Relaxed crystal structures

UTiB4 (P6/mmm), relaxed in r2SCAN:
{"group": "P6/mmm", "cell": {"a": 3.051, "c": 7.294}, "sites": [["U", "1a", 0, 0, 0], ["Ti", "1b", 0, 0, 0.5], ["B", "4h", "1/3", "2/3", 0.2805]]}

UFeB4 (Cmmm), relaxed in r2SCAN:
{"group": "Cmmm", "cell": {"a": 7.206, "b": 9.297, "c": 3.444}, "sites": [["U", "4i", 0, 0.3016, 0], ["Fe", "4g", 0.1778, 0, 0], ["B", "4h", 0.3753, 0, 0.5], ["B", "4j", 0, 0.0927, 0.5], ["B", "8q", 0.2243, 0.1568, 0.5]]}

UMnB4 (Cmmm), relaxed in r2SCAN:
{"group": "Cmmm", "cell": {"a": 7.21, "b": 9.259, "c": 3.48}, "sites": [["U", "4i", 0, 0.3004, 0], ["Mn", "4g", 0.1793, 0, 0], ["B", "4h", 0.3763, 0, 0.5], ["B", "4j", 0, 0.091, 0.5], ["B", "8q", 0.2242, 0.1565, 0.5]]}
